Relaxed structures from a DFT study of an O vacancy near the interface of HfO2/SiO2 on Si(110)

They can include metastable forms and reference structures, such as a clean host or a free molecule. Learned potentials proposed many of the starting structures, and made any amorphous part.

A periodic cell (H4Hf34O129Si122), relaxed in r2SCAN:
289
Lattice="10.8885 0 0 0 11.549 0 -0.6497 0.8591 35.8661" pbc="T T T"
Si 2.393 5.849 0.134
Si 6.708 7.955 0.234
Si 2.532 9.847 0.228
Si 6.754 3.944 0.328
Si 8.014 5.979 0.261
Si 1.161 7.898 0.298
Si 7.898 10.018 0.309
Si 2.572 2.121 0.448
Si 1.218 0.212 0.53
Si 6.49 0.36 0.495
Si 8.097 2.03 0.483
Si 1.102 3.933 0.502
Si 3.924 5.948 2.05
Si 5.305 7.891 2.158
Si 3.884 9.783 2.201
Si 9.327 9.834 2.243
Si 3.931 2.162 2.35
Si 5.352 4.052 2.253
Si 9.336 5.96 2.255
Si 10.721 7.897 2.271
Si 10.766 0.149 2.428
Si 5.181 0.187 2.378
Si 9.439 2.079 2.382
Si 10.697 4.038 2.416
Si 2.598 5.967 4.088
Si 6.623 7.873 4.135
Si 6.646 0.166 4.221
Si 2.552 2.137 4.246
Si 7.993 2.099 4.229
Si 6.667 4.052 4.204
Si 8.015 5.976 4.194
Si 1.196 7.872 4.194
Si 2.577 9.774 4.183
Si 8.001 9.788 4.19
Si 1.255 0.165 4.279
Si 1.215 4.068 4.278
Si 5.296 0.177 6.136
Si 10.738 0.172 6.138
Si 3.95 2.115 6.134
Si 9.382 2.108 6.148
Si 5.3 4.043 6.117
Si 3.928 5.958 6.068
Si 9.375 5.968 6.123
Si 5.296 7.869 6.074
Si 10.757 7.872 6.142
Si 3.951 9.791 6.112
Si 9.375 9.789 6.123
Si 10.737 4.046 6.196
Si 6.661 4.032 8.041
Si 2.601 5.94 8.045
Si 8.017 5.961 8.036
Si 6.635 7.867 8.003
Si 1.249 11.719 8.007
Si 2.597 2.109 8.055
Si 8.023 2.11 8.079
Si 1.23 4.028 8.117
Si 1.25 7.88 8.059
Si 2.607 9.799 8.057
Si 8.001 9.785 8.05
Si 6.656 11.729 8.056
Si -0.168 11.704 9.843
Si 9.445 5.975 9.908
Si 5.272 7.861 9.92
Si 3.929 2.114 9.999
Si 9.437 2.102 9.982
Si 5.349 4.005 9.995
Si 3.95 5.907 10.004
Si -0.106 7.894 9.98
Si 3.935 9.801 10.028
Si 9.378 9.789 9.967
Si 5.296 11.725 9.977
Si -0.123 4.05 10.062
Si 1.152 11.706 11.72
Si 2.422 2.127 11.835
Si 6.911 3.998 11.796
Si 8.131 5.988 11.811
Si 6.716 7.852 11.751
Si 8.149 2.017 11.947
Si 1.278 7.844 11.897
Si 8.054 9.787 11.93
Si 6.699 11.734 11.859
Si 2.601 5.93 11.968
Si 2.544 9.823 11.971
Si 1.097 4.046 12.112
Si 5.415 4.074 13.502
Si 5.212 0.377 13.642
Si 3.897 2.295 13.581
Si 5.409 8.034 13.654
Si -0.076 11.633 13.681
Si 4.132 5.999 13.779
Si 9.338 5.989 13.818
Si -0.009 7.781 13.837
Si 9.515 9.641 13.825
Si 4.085 9.91 13.779
Si 9.309 1.869 14.043
Si 10.489 3.967 14.107
O 1.314 11.642 14.637
O 6.446 8.529 14.829
H 5.941 0.501 14.919
H 8.347 6.17 14.919
O 3.299 2.754 15.084
O 5.654 3.921 15.177
O 3.526 5.456 15.251
O 0.858 7.93 15.262
O 8.862 9.291 15.317
O 8.303 1.487 15.351
O 3.925 9.728 15.428
O 0.244 4.162 15.639
Si 4.115 4.007 15.792
Si 7.377 9.175 15.964
Si 1.321 11.54 16.239
O 7.132 10.75 16.382
Si 7.712 0.682 16.629
O 0.428 10.229 16.619
Si 0.951 8.677 16.692
O 0.603 1.31 16.793
O 2.756 11.407 16.945
Si 3.515 9.962 16.964
Si -0.203 4.343 17.17
O 7.16 8.232 17.231
O 2.467 8.749 17.259
O 4.059 3.893 17.372
O 9.493 5.416 17.406
O 6.656 1.463 17.559
O 9.074 0.504 17.652
O 9.991 3.019 17.82
O 0.049 7.969 17.797
Si 10.404 1.496 17.944
O 1.05 4.807 18.065
O 4.611 10.009 18.149
O 7.138 5.747 18.709
Si 8.739 5.655 18.806
Hf 6.884 7.824 19.138
Si 6.616 1.783 19.179
O 9.01 7.249 19.227
Hf 3.936 3.888 19.315
Si 10.534 7.846 19.348
O -0.031 0.892 19.367
O 7.414 3.135 19.429
O 7.799 9.532 19.507
Hf 9.122 10.916 19.544
O 5.106 2.061 19.744
Si 1.205 5.205 19.659
O 2.777 5.461 19.814
O 4.865 8.031 19.752
Si 4.403 9.651 19.758
O 7.353 0.554 19.973
O 0.505 6.649 20.003
O 10.466 9.285 20.096
O 9.122 4.886 20.175
O 2.909 9.992 20.233
O 2.873 2.747 20.542
O 0.62 3.917 20.468
O 5.102 4.969 20.471
Hf 7.069 4.552 20.788
O 5.463 10.289 20.776
O 6.818 6.745 21.038
Hf 1.146 1.646 21.11
O 9.082 11.164 21.443
Hf 4.552 6.783 21.513
Hf 4.345 2.116 21.904
Hf 6.991 11.048 21.898
O 2.872 0.688 22.027
O 3.08 8.042 22.023
O 0.602 11.302 22.046
O 6.197 3.168 22.072
Hf 10.213 4.199 22.082
Hf 2.44 10.179 22.195
O 9.668 7.539 22.366
Hf 10.018 9.511 22.378
O 8.146 4.923 22.537
O 7.756 9.218 22.496
O 5.39 0.566 22.646
O 3.422 5.617 22.737
O 0.597 5.499 22.771
Hf 7.822 7.148 22.806
O 0.989 2.567 22.897
O 7.882 1.072 23.116
O 5.64 7.437 23.137
O 0.989 8.912 23.055
Hf 9.959 1.059 23.195
Hf 1.718 7.002 23.363
O 3.692 2.984 23.648
O 9.435 3.024 23.58
Hf 7.394 3.03 23.764
O 3.748 10.068 23.792
O 9.547 10.637 23.931
O 5.922 4.699 24.471
Hf 3.953 4.899 24.51
Hf 4.816 8.517 24.62
O 6.29 10.188 24.586
Hf 4.89 11.732 24.602
Hf 1.854 2.353 24.72
O 8.249 6.697 24.784
O 3.286 7.131 24.768
O 0.242 1.099 24.944
O 6.072 1.84 24.875
O 3.101 0.853 25.282
O 2.058 4.321 25.281
O 0.63 6.753 25.276
Hf 8.201 10.402 25.536
O 7.805 3.542 25.758
O 5.792 7.12 26.015
O 9.685 9.13 25.99
Hf 7.062 5.455 26.083
Hf 9.762 7.244 26.087
O 8.818 12.063 26.286
O 4.478 9.272 26.581
O 3.831 5.464 26.665
O 5.168 11.817 26.675
Hf 6.387 2.375 26.808
Hf 1.684 5.707 26.798
O 1.528 2.086 26.888
Hf -0.152 12.114 26.95
O 4.343 2.594 27.241
O 7.333 9.845 27.242
O 1.67 10.871 27.349
Hf 3.178 0.839 27.424
O 8.513 6.155 27.359
O 6.147 4.314 27.505
O 0.058 4.684 27.538
Hf 4.387 7.38 27.47
O 2.379 7.614 27.533
O -0.144 7.382 27.954
Hf 5.622 10.258 27.96
Hf 1.039 9.068 28.228
O 10.353 1.787 28.401
Hf 4.297 4.231 28.443
O 10.299 10.499 28.403
O 6.818 1.526 28.512
O 2.355 4.6 28.476
Hf 0.944 3.056 28.674
Hf 9.716 5.681 28.983
O 5.223 8.557 28.962
O 4.801 6.114 29.061
O 4.206 11.472 29.051
O 2.555 1.881 29.282
O 8.194 4.642 29.747
Si 9.515 10.666 29.824
O 8.02 11.266 29.804
Si 7.279 1.143 30.002
O 1.717 8.987 30.022
O 0.124 4.35 30.123
O 4.641 3.343 30.318
O 9.346 9.175 30.337
Hf 4.043 1.194 30.604
O 8.302 2.208 30.629
Hf 5.319 7.268 30.643
O 9.698 6.735 30.661
O -0.418 11.519 30.813
O 5.971 0.952 30.924
O 7.202 7.654 30.951
Si 8.133 3.753 31.086
Si 8.773 7.937 31.182
O 3.952 8.437 31.4
Si 2.353 8.511 31.452
O 0.41 2.333 31.633
Si 0.016 3.911 31.696
Si 5.165 4.076 31.718
O 4.834 5.632 31.735
O 1.766 7.05 31.846
O 6.756 3.899 31.911
Si -0.226 0.906 32.1
O 9.357 4.084 32.124
O 3.256 11.783 32.121
O 1.084 4.673 32.636
O 1.911 9.522 32.624
O 8.933 8.345 32.745
O 4.384 3.109 32.796
O 9.263 1.087 32.89
Si 1.273 6.216 33.129
Si 2.242 11.023 33.12
O 0.833 11.805 33.118
O -0.191 6.652 33.626
Si 9.557 7.688 34.059
Si 4.334 3.048 34.424
O 2.264 6.427 34.42
Si 8.946 1.138 34.465
O 2.734 10.91 34.675
O 8.116 2.477 34.875
O 2.791 3.053 34.903
O 5.097 4.397 34.933
O 8.422 6.864 34.867
H 5.151 8.782 34.913
O 8.173 11.313 34.868
O 5.019 1.679 34.977
O 10.228 8.837 34.987
O -0.535 1.264 35.214
H -0.498 4.613 35.234

A periodic cell (H4Hf34O129Si122), relaxed in r2SCAN:
289
Lattice="10.8885 0 0 0 11.549 0 -0.6497 0.8591 35.8661" pbc="T T T"
Si 2.41 5.854 0.157
Si 2.553 9.864 0.242
Si 6.765 3.958 0.334
Si 8.026 5.995 0.271
Si 1.187 7.909 0.308
Si 6.722 7.974 0.251
Si 7.918 10.035 0.329
Si 1.238 0.228 0.547
Si 6.51 0.374 0.518
Si 8.111 2.049 0.506
Si 2.595 2.135 0.461
Si 1.116 3.942 0.524
Si 3.938 5.966 2.069
Si 5.317 7.911 2.176
Si 3.898 9.804 2.216
Si 5.365 4.07 2.263
Si 9.345 5.98 2.265
Si 10.734 7.916 2.276
Si 9.34 9.854 2.261
Si 5.197 0.208 2.4
Si 10.776 0.172 2.442
Si 9.445 2.1 2.409
Si 3.944 2.18 2.366
Si 10.706 4.057 2.433
Si 2.604 5.99 4.105
Si 6.653 0.189 4.249
Si 6.673 4.075 4.22
Si 8.021 6 4.205
Si 1.203 7.896 4.204
Si 6.63 7.897 4.157
Si 2.582 9.8 4.194
Si 8.009 9.812 4.208
Si 1.259 0.19 4.299
Si 8.001 2.122 4.258
Si 2.558 2.161 4.26
Si 1.22 4.091 4.295
Si 5.301 4.068 6.133
Si 3.93 5.986 6.088
Si 9.377 5.995 6.135
Si 5.297 7.899 6.097
Si 3.95 9.821 6.127
Si 9.377 9.819 6.143
Si 5.299 0.206 6.165
Si 10.74 0.202 6.162
Si 3.95 2.141 6.152
Si 9.381 2.136 6.183
Si 10.74 4.073 6.212
Si 10.759 7.901 6.151
Si 1.24 0.205 8.041
Si 8.006 5.989 8.04
Si 6.635 7.903 8.028
Si 6.652 0.217 8.093
Si 2.594 2.139 8.073
Si 8.026 2.142 8.124
Si 1.227 4.057 8.134
Si 6.656 4.058 8.062
Si 2.599 5.971 8.063
Si 1.248 7.912 8.067
Si 2.601 9.835 8.067
Si 7.998 9.824 8.068
Si 9.431 5.996 9.905
Si -0.178 11.757 9.884
Si 3.926 2.15 10.018
Si 5.347 4.037 10.021
Si 3.953 5.948 10.019
Si -0.133 7.923 9.969
Si 5.271 7.906 9.95
Si 3.933 9.845 10.032
Si 9.374 9.835 9.983
Si 5.303 11.769 10.03
Si 9.398 2.135 10.063
Si -0.14 4.071 10.066
Si 2.413 2.179 11.847
Si 6.915 3.99 11.817
Si 8.097 6.002 11.793
Si 6.731 7.895 11.777
Si 1.139 11.76 11.771
Si 1.236 7.872 11.883
Si 2.498 9.844 11.938
Si 8.044 9.853 11.941
Si 6.714 11.819 11.921
Si 2.582 5.971 11.965
Si 8.221 2.061 12.116
Si 1.089 4.1 12.104
Si 5.41 4.088 13.519
Si 3.876 2.318 13.605
Si 5.141 0.366 13.651
Si 5.406 8.024 13.669
Si 4.046 9.883 13.707
Si 4.111 6.012 13.772
Si 9.305 6.009 13.782
Si -0.089 7.83 13.799
Si 9.503 9.748 13.828
Si -0.059 11.747 13.756
Si 10.524 4.034 14.112
Si 9.382 1.916 14.45
O 1.323 11.755 14.739
H 8.315 6.183 14.888
H 5.677 0.392 15.021
O 6.355 8.442 14.958
O 3.285 2.788 15.116
O 7.875 1.368 15.159
O 5.641 3.966 15.206
O 0.79 7.909 15.228
O 3.51 5.499 15.263
O 8.767 9.438 15.298
O 3.795 9.654 15.346
O 0.334 4.415 15.614
Si 4.099 4.052 15.795
Si 7.324 9.199 15.985
Si 1.341 11.553 16.333
O 6.923 10.713 16.468
Si 7.481 0.668 16.559
Si 0.895 8.668 16.636
O 0.424 10.226 16.594
Si 10.083 1.79 16.765
Si 3.466 9.857 16.889
O 2.789 11.331 16.995
O 0.676 1.222 17.128
Si -0.174 4.523 17.133
O 2.406 8.665 17.227
O 7.274 8.319 17.325
O 4.033 3.951 17.393
O 9.49 5.569 17.4
O 8.943 0.663 17.492
O 6.465 1.49 17.514
O 10.051 3.142 17.665
O -0.052 8.018 17.747
O 1.055 5.005 18.074
O 4.566 9.817 18.085
Si 8.672 5.797 18.75
O 7.076 5.866 18.709
Si 6.567 1.859 19.095
Hf 6.873 7.98 19.194
O 7.348 3.225 19.325
Hf 3.838 3.917 19.309
O 8.965 7.364 19.264
Si 10.483 7.992 19.3
Hf 9.269 11.28 19.523
Si 1.212 5.427 19.644
Si 4.208 9.446 19.646
O 5.071 2.103 19.729
O 4.769 7.876 19.705
O -0.111 0.917 19.837
O 7.72 9.688 19.803
O 7.347 0.661 19.9
O 2.799 5.574 19.861
O 0.53 6.873 20.006
O 10.404 9.443 20.025
O 9.049 4.995 20.117
O 2.722 9.783 20.134
O 0.586 4.231 20.528
O 5.056 4.865 20.535
O 2.842 2.718 20.555
Hf 7.042 4.584 20.744
O 5.225 10.128 20.702
O 6.735 6.752 21.039
Hf 1.4 1.381 21.07
Hf 4.527 6.71 21.489
Hf 6.921 10.765 21.522
O 9.02 11.283 21.521
Hf 4.484 2.042 21.822
O 3.081 12.024 21.812
Hf 10.102 4.564 21.948
O 6.301 3.077 22.022
O 3.092 7.984 22.055
O 0.68 11.154 22.1
O 9.569 7.463 22.157
Hf 9.99 9.437 22.25
Hf 2.462 9.993 22.156
O 8.079 5.016 22.541
O 7.751 9.21 22.529
O 5.616 12.045 22.536
O 9.335 2.82 22.682
O 0.906 2.196 22.785
O 3.378 5.577 22.762
Hf 7.753 7.136 22.825
O 0.502 5.501 23.003
O 0.934 8.763 22.972
O 5.611 7.407 23.138
Hf 10.031 0.872 23.262
O 3.651 2.904 23.514
Hf 1.746 6.959 23.456
Hf 7.465 2.915 23.719
O 3.755 10.027 23.764
O 8.125 0.953 23.898
O 9.705 10.482 23.908
O 5.95 4.68 24.42
Hf 3.986 4.813 24.485
Hf 4.942 11.697 24.515
Hf 4.845 8.501 24.641
O 6.248 10.129 24.608
Hf 1.859 2.284 24.693
O 5.948 1.917 24.78
O 8.314 6.712 24.765
O 3.31 7.086 24.82
O 0.146 1.153 24.994
O 3.11 0.808 25.204
O 2.078 4.247 25.24
O 0.666 6.795 25.353
Hf 8.22 10.53 25.431
O 7.912 3.504 25.62
Hf 7.127 5.433 26.014
O 5.847 7.079 26.001
O 9.658 9.199 26.004
Hf 9.777 7.322 26.127
O 8.844 12.033 26.479
O 3.885 5.387 26.627
O 4.463 9.214 26.596
O 5.215 11.781 26.589
Hf 6.428 2.324 26.728
Hf 1.746 5.658 26.784
O 1.568 2.046 26.855
Hf -0.133 12.066 27.043
O 7.323 9.832 27.091
O 4.387 2.552 27.176
O 8.555 6.121 27.329
O 1.717 10.833 27.339
Hf 3.225 0.8 27.38
O 6.222 4.248 27.407
O 0.128 4.669 27.546
Hf 4.439 7.312 27.46
O 2.422 7.521 27.591
Hf 5.667 10.202 27.917
O -0.155 7.422 27.99
Hf 1.104 9.036 28.252
Hf 4.38 4.162 28.414
O 6.786 1.576 28.494
O -0.454 1.754 28.475
O 2.443 4.552 28.46
O -0.514 10.454 28.457
Hf 1.016 3.042 28.686
O 5.314 8.492 28.931
Hf 9.756 5.667 28.98
O 4.894 6.04 29.021
O 4.256 11.437 28.991
O 2.614 1.837 29.235
O 8.24 4.609 29.715
O 8.028 11.265 29.672
Si 9.502 10.624 29.827
Si 7.288 1.129 29.954
O 0.181 4.338 30.114
O 1.74 8.969 30.053
O 4.672 3.284 30.303
O 9.233 9.143 30.309
Hf 4.081 1.139 30.578
O 8.314 2.177 30.601
Hf 5.345 7.206 30.633
O 9.726 6.717 30.656
O 6.003 0.888 30.898
O -0.474 11.467 30.853
O 7.214 7.543 31.016
Si 8.159 3.725 31.059
Si 8.777 7.892 31.201
O 3.984 8.394 31.368
Si 2.388 8.478 31.477
O 0.427 2.3 31.598
Si 0.047 3.884 31.687
Si 5.18 4.031 31.709
O 4.816 5.58 31.701
O 6.778 3.887 31.872
O 1.792 7.022 31.865
Si -0.227 0.887 32.108
O 9.383 4.058 32.092
O 3.272 11.755 32.094
O 1.101 4.646 32.64
O 8.98 8.34 32.742
O 1.973 9.493 32.651
O 4.415 3.08 32.8
O 9.279 1.117 32.908
Si 1.286 6.19 33.149
Si 2.267 11.01 33.126
O 0.85 11.776 33.095
O -0.185 6.625 33.623
Si 9.584 7.682 34.07
Si 4.357 3.048 34.436
O 2.273 6.411 34.436
Si 8.971 1.159 34.49
O 2.752 10.934 34.679
O 8.146 2.498 34.901
O 2.812 3.064 34.909
O 5.124 4.401 34.924
O 8.432 6.881 34.87
H 5.167 8.807 34.927
O 8.198 11.333 34.887
O 5.039 1.681 34.993
O -0.618 8.835 34.976
O -0.494 1.274 35.207
H -0.475 4.625 35.247

A periodic cell (H4Hf34O129Si122, charge +1, net moment 1 μB), relaxed in r2SCAN:
289
Lattice="10.8885 0 0 0 11.549 0 -0.6497 0.8591 35.8661" pbc="T T T"
Si 2.397 5.847 0.141
Si 6.703 7.967 0.238
Si 2.545 9.86 0.226
Si 6.754 3.955 0.326
Si 8.017 5.991 0.253
Si 1.175 7.908 0.298
Si 7.898 10.028 0.314
Si 2.578 2.131 0.443
Si 1.224 0.221 0.536
Si 6.489 0.372 0.502
Si 8.099 2.041 0.491
Si 1.097 3.938 0.511
Si 3.92 5.958 2.06
Si 5.301 7.901 2.164
Si 3.88 9.799 2.208
Si 9.324 9.847 2.249
Si 5.352 4.063 2.256
Si 9.331 5.976 2.255
Si 10.724 7.908 2.268
Si 5.177 0.201 2.385
Si 10.765 0.161 2.434
Si 9.432 2.093 2.397
Si 3.925 2.178 2.353
Si 10.694 4.048 2.426
Si 2.591 5.98 4.096
Si 6.611 7.892 4.145
Si 6.633 0.185 4.23
Si 7.985 2.112 4.242
Si 6.656 4.069 4.212
Si 8.006 5.989 4.196
Si 1.185 7.888 4.197
Si 2.566 9.787 4.186
Si 7.992 9.803 4.194
Si 1.242 0.184 4.293
Si 2.543 2.151 4.25
Si 1.204 4.087 4.291
Si 5.28 0.194 6.143
Si 3.929 2.137 6.147
Si 5.287 4.057 6.126
Si 3.91 5.978 6.081
Si 9.356 5.989 6.13
Si 5.28 7.885 6.086
Si 10.739 7.89 6.14
Si 3.929 9.815 6.122
Si 9.354 9.81 6.133
Si 10.721 0.188 6.153
Si 9.364 2.129 6.169
Si 10.724 4.062 6.208
Si 1.218 0.198 8.032
Si 7.993 5.978 8.042
Si 6.607 7.891 8.022
Si 6.629 0.204 8.069
Si 2.572 2.128 8.067
Si 8.004 2.124 8.102
Si 1.204 4.055 8.137
Si 6.635 4.053 8.057
Si 2.578 5.964 8.058
Si 1.224 7.907 8.056
Si 2.584 9.82 8.067
Si 7.977 9.804 8.059
Si 9.411 6.003 9.916
Si 10.697 11.72 9.88
Si 3.891 2.14 10.021
Si 9.397 2.128 10.024
Si 5.307 4.029 10.003
Si 3.91 5.939 10.026
Si -0.133 7.918 9.972
Si 5.253 7.884 9.952
Si 3.908 9.831 10.039
Si 9.343 9.818 9.981
Si 5.273 11.75 9.989
Si -0.159 4.066 10.079
Si 2.355 2.162 11.833
Si 6.848 4.037 11.807
Si 8.1 5.998 11.82
Si 6.709 7.887 11.78
Si 1.112 11.729 11.773
Si 1.238 7.876 11.888
Si 6.667 11.776 11.877
Si 8.106 2.063 11.995
Si 2.54 5.934 11.984
Si 2.533 9.839 11.991
Si 8.052 9.824 11.964
Si 1.018 4.073 12.145
Si 5.36 4.091 13.527
Si 5.151 0.447 13.632
Si 3.805 2.345 13.587
Si 5.399 7.994 13.685
Si -0.122 11.738 13.737
Si 4.048 6.018 13.801
Si 9.286 5.997 13.832
Si -0.057 7.773 13.816
Si 4.11 9.925 13.78
Si 9.514 9.697 13.879
Si 9.206 1.905 14.13
Si 10.452 3.987 14.189
O 1.215 0.413 14.719
H 5.821 0.799 14.889
H 8.288 6.209 14.918
O 6.39 8.305 14.95
O 3.256 2.785 15.108
O 5.604 3.958 15.194
O 0.876 7.761 15.198
O 3.479 5.476 15.279
O 8.767 9.333 15.306
O 8.23 1.461 15.4
O 3.902 9.666 15.398
O 0.282 4.218 15.672
Si 4.072 4.03 15.836
Si 7.276 9.223 15.944
O 6.816 10.781 16.058
O 0.479 10.129 16.304
Si 1.255 11.552 16.281
Si 7.603 0.554 16.624
Si 0.954 8.609 16.572
Si 3.466 9.912 16.921
O 2.73 11.356 16.903
O 0.484 1.063 17.152
Si -0.094 4.465 17.227
O 2.439 8.678 17.212
O 4.009 3.912 17.418
O 9.442 5.367 17.363
O 7.183 8.498 17.362
O 6.542 1.408 17.523
O 8.759 11.567 17.62
O -0.046 8.043 17.677
O 1.1 5.255 18.001
O 10.463 3.133 18.052
O 4.545 9.942 18.124
Si 0.607 1.942 18.526
O 7.078 5.867 18.648
Si 8.671 5.747 18.711
Si 6.537 1.804 19.109
O 9 7.328 19.157
Hf 6.873 7.93 19.203
Si 10.49 8.019 19.236
O 7.34 3.164 19.343
Hf 3.751 3.832 19.364
Hf 9.12 11.15 19.501
Si 1.276 5.571 19.606
O -0.202 1.022 19.72
O 5.026 2.085 19.723
O 4.798 7.922 19.68
Si 4.237 9.496 19.679
O 2.865 5.636 19.846
O 7.697 9.607 19.929
O 7.259 0.605 19.974
O 0.609 7.009 19.985
O 10.374 9.457 19.967
O 9.031 4.984 20.097
O 2.729 9.8 20.126
O 0.619 4.388 20.479
O 5.062 4.823 20.489
Hf 7.043 4.552 20.736
O 5.212 10.139 20.793
O 2.95 2.89 20.934
O 6.735 6.722 21.022
Hf 1.541 1.413 21.061
Hf 4.514 6.68 21.448
Hf 6.918 10.758 21.641
O 9.019 11.277 21.555
O 3.149 12.029 21.799
Hf 4.554 2.089 21.924
Hf 10.123 4.611 21.926
O 6.355 3.077 22.046
O 3.103 7.978 22.03
O 0.709 11.183 21.999
O 9.558 7.455 22.089
Hf 2.486 9.996 22.145
Hf 9.995 9.438 22.243
O 8.101 5.015 22.53
O 7.806 9.209 22.647
O 5.641 12.042 22.61
O 9.399 2.845 22.671
O 0.972 2.198 22.778
O 3.405 5.574 22.768
Hf 7.762 7.121 22.822
O 0.949 8.775 22.949
O 0.513 5.53 23.006
O 5.621 7.409 23.107
Hf 10.098 0.879 23.223
Hf 1.772 6.973 23.454
O 3.72 2.903 23.634
Hf 7.54 2.907 23.74
O 3.766 10.024 23.768
O 8.187 0.951 23.878
O 9.806 10.499 23.91
O 5.979 4.681 24.433
Hf 4.013 4.837 24.511
Hf 4.874 8.502 24.624
O 6.263 10.141 24.601
Hf 4.942 11.695 24.554
Hf 1.883 2.309 24.708
O 6.016 1.892 24.797
O 8.347 6.695 24.754
O 3.336 7.1 24.818
O 0.167 1.18 24.986
O 3.107 0.798 25.225
O 2.088 4.28 25.251
O 0.693 6.818 25.354
Hf 8.256 10.54 25.387
O 7.95 3.508 25.635
Hf 7.15 5.437 26.015
O 5.871 7.084 25.991
O 9.666 9.195 25.989
Hf 9.795 7.324 26.122
O 8.865 12.033 26.462
O 3.901 5.408 26.637
O 4.5 9.227 26.59
O 5.223 11.797 26.613
Hf 6.447 2.332 26.739
Hf 1.758 5.681 26.792
O 1.585 2.062 26.861
Hf -0.12 12.078 27.029
O 7.347 9.86 27.06
O 4.401 2.564 27.179
O 8.57 6.137 27.337
O 1.73 10.842 27.346
Hf 3.235 0.804 27.39
O 6.241 4.258 27.41
O 0.139 4.681 27.549
Hf 4.465 7.334 27.454
O 2.449 7.545 27.596
Hf 5.705 10.217 27.913
O -0.128 7.422 27.987
Hf 1.121 9.045 28.25
Hf 4.392 4.178 28.407
O -0.506 10.459 28.448
O 6.797 1.572 28.503
O -0.441 1.759 28.471
O 2.454 4.566 28.465
Hf 1.03 3.05 28.674
O 5.346 8.506 28.932
Hf 9.77 5.673 28.975
O 4.912 6.054 29.021
O 4.268 11.439 29.003
O 2.622 1.844 29.245
O 8.251 4.62 29.722
O 8.036 11.266 29.684
Si 9.513 10.627 29.816
Si 7.298 1.133 29.964
O 0.189 4.33 30.12
O 1.744 8.982 30.061
O 4.686 3.29 30.297
O 9.247 9.144 30.302
Hf 4.092 1.141 30.572
O 8.328 2.182 30.608
Hf 5.362 7.218 30.623
O 9.751 6.718 30.662
O 6.015 0.9 30.912
O -0.46 11.465 30.85
O 7.231 7.541 31.021
Si 8.167 3.731 31.06
Si 8.794 7.892 31.189
O 3.994 8.396 31.371
Si 2.399 8.485 31.473
O 0.433 2.298 31.631
Si 0.05 3.881 31.689
Si 5.191 4.042 31.695
O 4.83 5.59 31.701
O 6.786 3.888 31.879
O 1.796 7.031 31.87
Si -0.222 0.88 32.105
O 9.388 4.059 32.103
O 3.272 11.772 32.104
O 1.099 4.649 32.65
O 8.995 8.345 32.735
O 1.989 9.491 32.663
O 4.415 3.095 32.793
O 9.275 1.099 32.903
Si 1.291 6.192 33.142
Si 2.269 11.014 33.118
O 0.841 11.764 33.112
O -0.169 6.633 33.655
Si 9.583 7.684 34.06
Si 4.344 3.052 34.417
O 2.28 6.404 34.44
Si 8.953 1.148 34.472
O 2.753 10.939 34.684
O 8.128 2.488 34.892
O 2.8 3.063 34.903
O 5.104 4.401 34.934
O 8.426 6.883 34.864
H 5.142 8.795 34.921
O 8.174 11.326 34.88
O 5.022 1.685 34.986
O 10.245 8.838 34.99
O -0.526 1.264 35.221
H -0.509 4.614 35.25
